Relaxed point defects in AcAl3Te6 (P4/ncc)

Each is one defect in a periodic cell, named by the atoms that it adds and removes. Nearby atoms may have rearranged, and its site needn't be the most stable one. Unless it was free, the lattice is the bulk crystal's, which may come from another functional.

Br in place of one Te atom (Ac8Al24BrTe47, charge -1), loosely relaxed in r2SCAN+rVV10:
80
Lattice="8.2691 8.2691 0 -8.2691 8.2691 0 0 0 20.1071" pbc="T T T"
Al -2.037 2.072 0.037
Al 2.084 6.181 0.03
Br -3.812 8.983 0.922
Te -0.507 3.44 1.683
Te 3.589 4.8 1.694
Te 0.63 7.61 1.699
Te -7.537 7.719 1.678
Te 4.739 8.952 1.708
Te 3.447 12.988 1.657
Te -0.851 11.562 1.82
Al -2.013 2.078 3.312
Al -6.172 6.22 3.304
Al 2.108 6.199 3.331
Ac -5.887 10.342 3.318
Ac 1.963 10.326 3.282
Al -2.594 10.176 3.43
Te -0.582 0.661 5.034
Te -3.461 3.519 5.012
Te 0.693 4.753 5.047
Te -4.66 7.629 4.988
Te -0.73 8.914 5.041
Te 0.645 13.08 5.019
Te 3.48 7.68 5.057
Te -3.51 12.051 5.28
Al -2.031 2.092 6.733
Al -6.144 6.219 6.713
Al -2.08 10.423 6.744
Ac -2.021 6.246 6.805
Al 2.092 6.206 6.784
Ac 6.225 6.269 6.874
Te -0.603 3.539 8.373
Te -4.712 4.79 8.363
Te -7.572 7.669 8.358
Te 0.621 7.656 8.392
Te -3.489 8.92 8.374
Te 4.772 8.949 8.376
Te -0.599 11.808 8.395
Te 3.53 4.854 8.483
Al -2.049 2.106 10.039
Al -6.173 6.205 10.029
Al -2.06 10.359 10.034
Al 2.03 6.24 10.101
Te -0.618 0.655 11.72
Te -4.774 7.644 11.743
Te -0.626 8.91 11.72
Te -3.535 11.761 11.734
Te 4.752 11.765 11.735
Te 0.642 13.011 11.686
Te 0.609 4.763 11.777
Te 3.488 7.672 11.773
Ac 2.057 2.059 13.287
Al -2.082 10.327 13.342
Ac 2.047 10.332 13.272
Al 2.052 14.442 13.335
Al 2.049 6.215 13.379
Al 6.192 10.33 13.362
Te 3.468 12.971 15.042
Te 0.581 15.843 15.038
Te -0.64 3.477 15.095
Te 3.479 4.772 15.079
Te 0.62 7.638 15.1
Te -3.51 8.891 15.056
Te 4.755 8.916 15.095
Te -0.656 11.764 15.059
Al 1.964 14.328 16.738
Al 2.059 6.205 16.813
Al -2.084 10.326 16.771
Al 6.195 10.325 16.824
Ac -2.09 6.175 16.854
Ac 6.179 6.206 16.857
Te -4.84 7.525 18.26
Te 0.611 4.78 18.44
Te 3.514 7.624 18.441
Te -0.674 8.865 18.413
Te 7.614 8.861 18.436
Te -3.51 11.806 18.366
Te -3.477 3.52 18.455
Te 0.526 13.008 18.473
Al -2.109 10.333 20.039
Al 2.046 14.463 20.084

Br in place of one Te atom (Ac8Al24BrTe47, atomic moments summing to 0.4 μB), loosely relaxed in r2SCAN+rVV10:
80
Lattice="8.2691 8.2691 0 -8.2691 8.2691 0 0 0 20.1071" pbc="T T T"
Al -2.042 2.062 0.015
Al 2.071 6.185 0.01
Br -3.645 8.981 1.202
Te -0.547 3.468 1.681
Te 3.537 4.766 1.692
Te 0.64 7.634 1.69
Te -7.558 7.719 1.672
Te 4.752 8.931 1.699
Te 3.451 12.992 1.657
Te -0.788 11.657 1.765
Al -2.033 2.079 3.309
Al -6.193 6.211 3.293
Al 2.087 6.203 3.324
Ac 2.027 10.328 3.271
Ac -6.045 10.359 3.305
Al -2.371 10.329 3.415
Te -0.593 0.663 5.029
Te -3.471 3.517 5.014
Te 0.662 4.767 5.039
Te -4.7 7.639 4.965
Te 3.489 7.661 5.043
Te -0.737 8.909 4.991
Te 0.637 13.071 5.02
Te -3.548 11.934 5.216
Al -2.041 2.091 6.741
Al -6.166 6.233 6.712
Ac -2.047 6.225 6.824
Al 2.084 6.208 6.772
Al -2.092 10.365 6.762
Ac 6.217 6.252 6.859
Te -4.74 4.786 8.348
Te -0.616 3.539 8.379
Te 3.527 4.832 8.446
Te -7.601 7.66 8.359
Te 0.619 7.654 8.373
Te -3.495 8.891 8.393
Te 4.779 8.928 8.373
Te -0.626 11.79 8.373
Al -6.186 6.204 10.038
Al -2.055 2.094 10.051
Al 2.037 6.234 10.086
Al -2.064 10.349 10.052
Te -0.619 0.642 11.721
Te -4.777 7.64 11.743
Te -0.622 8.903 11.726
Te -3.528 11.764 11.737
Te 4.748 11.768 11.734
Te 0.639 13.01 11.697
Te 0.618 4.76 11.759
Te 3.487 7.669 11.757
Ac 2.057 2.061 13.283
Al -2.08 10.323 13.349
Ac 2.053 10.333 13.278
Al 2.05 14.448 13.346
Al 2.052 6.212 13.372
Al 6.193 10.328 13.356
Te -0.643 3.485 15.082
Te 3.484 4.771 15.078
Te 0.622 7.636 15.095
Te -3.515 8.881 15.058
Te 4.758 8.908 15.085
Te -0.656 11.754 15.075
Te 3.468 12.997 15.067
Te 0.601 15.867 15.059
Ac -2.09 6.171 16.848
Al 2.059 6.201 16.806
Al -2.093 10.312 16.773
Al 6.197 10.325 16.808
Al 2.004 14.398 16.772
Ac 6.179 6.201 16.852
Te -4.799 7.577 18.343
Te -3.484 3.509 18.445
Te 0.608 4.774 18.434
Te 3.512 7.624 18.439
Te -0.668 8.862 18.423
Te 7.623 8.866 18.424
Te -3.537 11.767 18.39
Te 0.554 13.025 18.459
Al -2.079 10.35 20.029
Al 2.049 14.469 20.086

Br in place of one Te atom (Ac16Al48BrTe95, charge +1), relaxed in r2SCAN+rVV10:
160
Lattice="16.5381 0 0 0 16.5381 0 0 0 20.1071" pbc="T T T"
Al 10.34 6.21 -0.001
Al 6.201 10.333 -0.001
Al 14.472 10.34 -0.002
Te 0.721 15.982 1.65
Te 13.035 0.627 1.68
Br 4.906 0.929 1.703
Te 15.901 3.511 1.684
Te 7.659 3.571 1.688
Te 3.455 4.711 1.686
Te 11.769 4.756 1.678
Te 0.64 7.645 1.684
Te 8.911 7.652 1.682
Te 4.749 8.907 1.679
Te 13.023 8.913 1.68
Te 7.65 11.762 1.678
Te 15.926 11.768 1.678
Te 3.525 13.04 1.686
Te 11.764 13.031 1.682
Te 8.921 15.945 1.677
Ac 2.07 10.343 3.235
Ac 10.336 10.339 3.236
Ac 1.974 2.103 3.328
Ac 10.385 2.067 3.254
Al 14.457 2.075 3.31
Al 2.056 6.2 3.315
Al 10.341 6.206 3.31
Al 6.201 10.334 3.307
Al 14.473 10.341 3.309
Al 2.08 14.486 3.297
Al 10.338 14.477 3.31
Al 6.268 2.198 3.362
Te 7.601 0.64 4.978
Te 15.88 0.639 5.035
Te 4.725 3.479 5.027
Te 13.032 3.504 5.033
Te 0.616 4.785 5.043
Te 8.903 4.771 5.029
Te 3.494 7.629 5.023
Te 11.762 7.635 5.034
Te 7.631 8.904 5.029
Te 15.904 8.908 5.029
Te 4.77 11.769 5.025
Te 13.04 11.772 5.028
Te 8.899 13.045 5.02
Te 0.641 13.065 5.008
Te 3.517 15.933 4.994
Te 11.767 15.901 5.034
Al 6.2 10.338 6.748
Al 14.469 10.339 6.748
Al 2.073 14.491 6.728
Al 10.33 14.466 6.748
Al 6.191 2.053 6.756
Al 14.455 2.075 6.762
Al 2.07 6.214 6.759
Ac 6.202 6.225 6.842
Al 10.332 6.209 6.756
Ac 14.454 6.215 6.844
Ac 6.199 14.451 6.837
Ac 14.469 14.461 6.838
Te 4.771 0.609 8.379
Te 13.039 0.614 8.382
Te 7.624 3.511 8.36
Te 15.891 3.522 8.381
Te 3.519 4.774 8.376
Te 11.773 4.771 8.38
Te 0.617 7.635 8.381
Te 8.887 7.64 8.383
Te 4.763 8.899 8.379
Te 13.036 8.897 8.38
Te 7.635 11.78 8.377
Te 15.903 11.784 8.375
Te 3.507 13.048 8.359
Te 11.776 13.041 8.377
Te 0.627 15.912 8.363
Te 8.878 15.905 8.363
Al 6.201 2.066 10.058
Al 14.468 2.065 10.061
Al 2.062 6.201 10.06
Al 10.328 6.2 10.063
Al 6.202 10.337 10.059
Al 14.473 10.339 10.058
Al 2.066 14.477 10.05
Al 10.329 14.476 10.054
Te 7.654 0.64 11.732
Te 15.919 0.636 11.734
Te 4.753 3.497 11.734
Te 13.02 3.497 11.734
Te 8.899 4.746 11.737
Te 0.635 4.751 11.736
Te 3.497 7.644 11.735
Te 11.764 7.646 11.734
Te 7.649 8.905 11.733
Te 15.917 8.905 11.735
Te 4.751 11.768 11.733
Te 13.024 11.769 11.734
Te 0.64 13.027 11.731
Te 8.903 13.027 11.734
Te 3.497 15.923 11.73
Te 11.762 15.921 11.732
Ac 2.064 2.067 13.286
Ac 10.34 2.066 13.288
Ac 2.063 10.334 13.284
Ac 10.34 10.337 13.283
Al 6.203 2.066 13.359
Al 14.47 2.067 13.362
Al 2.065 6.199 13.365
Al 10.333 6.196 13.36
Al 6.198 10.333 13.358
Al 14.47 10.337 13.362
Al 2.069 14.474 13.36
Al 10.337 14.469 13.362
Te 4.778 0.62 15.077
Te 13.039 0.634 15.081
Te 7.624 3.49 15.101
Te 15.902 3.497 15.082
Te 3.501 4.765 15.088
Te 11.767 4.769 15.082
Te 0.637 7.633 15.083
Te 8.901 7.633 15.076
Te 4.768 8.904 15.081
Te 13.038 8.905 15.082
Te 7.635 11.76 15.078
Te 15.905 11.767 15.082
Te 3.497 13.04 15.084
Te 11.768 13.038 15.08
Te 0.646 15.906 15.088
Te 8.904 15.903 15.089
Al 6.194 2.046 16.793
Al 14.468 2.068 16.799
Al 2.064 6.202 16.802
Al 10.337 6.207 16.792
Al 6.202 10.332 16.799
Al 14.472 10.336 16.8
Ac 6.204 14.44 16.844
Al 2.081 14.482 16.808
Al 10.34 14.464 16.8
Ac 6.2 6.215 16.855
Ac 14.469 6.203 16.868
Ac 14.475 14.472 16.868
Te 7.645 0.611 18.45
Te 15.903 0.62 18.427
Te 4.742 3.483 18.444
Te 13.038 3.516 18.431
Te 0.615 4.765 18.425
Te 8.883 4.782 18.427
Te 3.52 7.616 18.442
Te 11.78 7.634 18.425
Te 7.632 8.885 18.428
Te 15.901 8.887 18.43
Te 4.769 11.779 18.427
Te 13.044 11.789 18.428
Te 0.631 13.049 18.433
Te 8.885 13.041 18.431
Te 3.558 15.898 18.442
Te 11.786 15.898 18.427
Al 6.341 2.196 20.023
Al 14.47 2.066 20.101
Al 2.052 6.194 20.104
Al 2.103 14.461 20.095
Al 10.339 14.471 20.103

Br in place of one Te atom (Ac8Al24BrTe47, charge +1), relaxed in HSE06:
80
Lattice="8.2691 8.2691 0 -8.2691 8.2691 0 0 0 20.1071" pbc="T T T"
Te -0.621 3.474 1.681
Te 3.434 4.7 1.691
Te -7.522 7.718 1.659
Te 0.675 7.663 1.685
Te 4.753 8.912 1.684
Br -3.353 9.234 1.704
Te -0.57 11.821 1.687
Te 3.485 13.011 1.679
Ac 1.974 2.098 3.333
Al -6.193 6.204 3.3
Al 2.059 6.192 3.319
Ac 2.123 10.326 3.257
Al 6.19 10.338 3.306
Al -1.989 10.485 3.363
Te 0.617 4.782 5.039
Te -4.769 7.642 5.003
Te 3.501 7.61 5.021
Te -0.673 8.907 4.964
Te 7.609 8.903 5.026
Te -3.544 11.743 5.026
Te 4.768 11.766 5.028
Te 0.634 13.048 5.007
Al -6.21 6.213 6.729
Al -2.082 10.309 6.745
Ac -2.092 6.185 6.847
Al 2.068 6.202 6.753
Ac 6.2 6.212 6.842
Al 6.189 10.337 6.751
Te -4.767 4.788 8.349
Te -0.67 11.778 8.343
Te -0.671 3.523 8.371
Te 3.526 4.797 8.373
Te 0.593 7.604 8.359
Te -3.483 8.868 8.375
Te 4.783 8.877 8.369
Te 0.605 15.877 8.363
Al 2.052 6.2 10.058
Al -2.069 10.333 10.057
Al 6.191 10.332 10.059
Al 2.054 14.46 10.054
Te -0.614 0.654 11.73
Te 0.649 4.741 11.741
Te -4.803 7.645 11.732
Te 3.467 7.649 11.739
Te -0.609 8.923 11.732
Te -3.529 11.736 11.739
Te 4.73 11.735 11.738
Te 0.647 13.002 11.736
Ac -6.21 10.326 13.282
Ac 2.061 10.324 13.289
Al 2.062 6.193 13.368
Al -2.07 10.324 13.359
Al 6.192 10.322 13.356
Al 2.056 14.46 13.359
Te -0.642 3.48 15.068
Te 3.498 4.76 15.078
Te 0.633 7.62 15.091
Te -3.494 8.877 15.068
Te 4.764 8.897 15.075
Te -0.65 11.745 15.092
Te 3.481 13.026 15.076
Te 0.63 15.886 15.079
Al -6.2 6.201 16.786
Ac -2.076 6.157 16.824
Al 2.067 6.187 16.792
Ac 6.194 6.203 16.838
Al -2.08 10.299 16.779
Al 6.2 10.322 16.785
Te -3.474 3.509 18.417
Te 0.599 4.784 18.417
Te -4.72 7.594 18.411
Te 3.53 7.583 18.426
Te -0.659 8.851 18.439
Te 7.605 8.863 18.412
Te -3.497 11.752 18.431
Te 0.603 13.072 18.422
Al -1.906 10.47 20.016
Al -6.174 6.192 20.086
Al 2.057 6.184 20.095
Al 6.203 10.32 20.095

Br in place of one Te atom (Ac8Al24BrTe47, atomic moments summing to 0.4 μB), relaxed in HSE06:
80
Lattice="8.2691 8.2691 0 -8.2691 8.2691 0 0 0 20.1071" pbc="T T T"
Al -2.041 2.063 0.018
Al 2.072 6.181 0.007
Br -3.633 8.998 1.194
Te -0.53 3.432 1.685
Te 3.527 4.762 1.697
Te 0.674 7.643 1.695
Te -7.527 7.733 1.684
Te 4.741 8.962 1.711
Te 3.424 12.979 1.657
Te -0.791 11.636 1.767
Al -2.028 2.08 3.316
Al -6.19 6.208 3.299
Al 2.086 6.196 3.33
Ac 2.024 10.332 3.268
Ac -6.063 10.364 3.308
Al -2.378 10.348 3.424
Te -0.597 0.662 5.033
Te -3.481 3.506 5.014
Te 0.674 4.76 5.046
Te -4.711 7.64 4.981
Te 3.484 7.656 5.041
Te -0.755 8.91 4.991
Te 0.641 13.073 5.02
Te -3.575 11.937 5.225
Al -2.042 2.093 6.734
Al -6.171 6.228 6.714
Ac -2.043 6.212 6.819
Al 2.079 6.211 6.769
Al -2.094 10.378 6.757
Ac 6.222 6.259 6.862
Te -4.728 4.809 8.345
Te -0.638 3.542 8.373
Te 3.541 4.852 8.428
Te -7.603 7.649 8.355
Te 0.606 7.641 8.369
Te -3.475 8.887 8.378
Te 4.797 8.927 8.365
Te -0.64 11.799 8.37
Al -6.185 6.205 10.039
Al -2.064 10.35 10.048
Al -2.057 2.096 10.05
Al 2.039 6.233 10.078
Te -0.611 0.668 11.728
Te -4.798 7.649 11.749
Te -0.614 8.931 11.731
Te -3.54 11.735 11.741
Te 4.735 11.742 11.742
Te 0.662 13.002 11.704
Te 0.645 4.757 11.762
Te 3.461 7.673 11.761
Ac 2.055 2.06 13.291
Ac 2.052 10.335 13.291
Al 2.051 6.214 13.381
Al -2.08 10.324 13.356
Al 6.19 10.327 13.363
Al 2.049 14.449 13.351
Te -0.642 3.477 15.081
Te 3.482 4.773 15.08
Te 0.623 7.635 15.101
Te -3.511 8.881 15.06
Te 4.761 8.909 15.088
Te -0.658 11.752 15.078
Te 3.465 12.999 15.065
Te 0.599 15.864 15.057
Ac -2.087 6.162 16.839
Al 2.056 6.199 16.802
Al -2.093 10.313 16.768
Al 6.198 10.326 16.804
Al 2.005 14.4 16.764
Ac 6.183 6.2 16.852
Te -4.786 7.548 18.338
Te -3.463 3.518 18.441
Te 0.598 4.794 18.427
Te 3.526 7.592 18.429
Te -0.678 8.849 18.398
Te 7.603 8.86 18.42
Te -3.52 11.77 18.388
Te 0.548 13.052 18.446
Al -2.064 10.345 20.019
Al 2.046 14.471 20.086

Br in place of one Te atom (Ac8Al24BrTe47, charge -1), relaxed in HSE06:
80
Lattice="8.2691 8.2691 0 -8.2691 8.2691 0 0 0 20.1071" pbc="T T T"
Al -2.034 2.073 0.039
Al 2.082 6.177 0.031
Br -3.826 9.006 0.9
Te -0.492 3.407 1.686
Te 3.585 4.8 1.699
Te 0.662 7.619 1.708
Te -7.5 7.737 1.692
Te 4.728 8.986 1.719
Te 3.42 12.973 1.656
Te -0.861 11.539 1.829
Al -2.007 2.08 3.32
Al -6.172 6.21 3.309
Al 2.108 6.19 3.338
Ac 1.966 10.332 3.279
Ac -5.888 10.351 3.309
Al -2.61 10.188 3.444
Te -0.577 0.663 5.039
Te -3.472 3.509 5.011
Te -4.674 7.629 4.997
Te -0.731 8.923 5.045
Te 0.643 13.083 5.025
Te 0.706 4.745 5.054
Te 3.476 7.676 5.052
Te -3.537 12.065 5.297
Al -2.032 2.095 6.724
Al -6.144 6.212 6.712
Al -2.078 10.441 6.736
Ac -2.012 6.24 6.796
Al 2.09 6.209 6.78
Ac 6.223 6.28 6.877
Te -0.626 3.544 8.368
Te -4.698 4.809 8.36
Te 0.62 7.644 8.393
Te -7.567 7.656 8.351
Te -3.463 8.92 8.355
Te 4.793 8.949 8.37
Te -0.621 11.821 8.4
Te 3.54 4.876 8.472
Al -2.049 2.108 10.041
Al -6.168 6.206 10.029
Al -2.061 10.358 10.033
Al 2.032 6.237 10.101
Te -0.61 0.671 11.727
Te -0.618 8.933 11.729
Te -3.546 11.735 11.738
Te 4.74 11.742 11.743
Te 0.671 12.997 11.686
Te 0.633 4.753 11.786
Te -4.796 7.651 11.757
Te 3.46 7.683 11.783
Ac 2.057 2.063 13.295
Al -2.083 10.327 13.349
Ac 2.047 10.335 13.281
Al 2.05 14.436 13.34
Al 2.047 6.216 13.389
Al 6.191 10.328 13.365
Te 3.464 12.969 15.037
Te 0.592 15.847 15.035
Te -0.641 3.468 15.09
Te 3.48 4.778 15.082
Te 0.624 7.641 15.106
Te -3.509 8.889 15.058
Te 4.757 8.917 15.092
Te -0.652 11.755 15.061
Al 1.963 14.325 16.73
Ac -2.088 6.163 16.843
Al 2.055 6.201 16.81
Al -2.087 10.327 16.764
Al 6.195 10.323 16.817
Ac 6.186 6.205 16.852
Te -4.841 7.506 18.256
Te -3.458 3.523 18.449
Te 0.598 4.801 18.436
Te 3.52 7.598 18.433
Te -0.691 8.85 18.385
Te 7.598 8.856 18.429
Te -3.505 11.798 18.366
Te 0.522 13.025 18.457
Al -2.1 10.327 20.031
Al 2.038 14.46 20.084
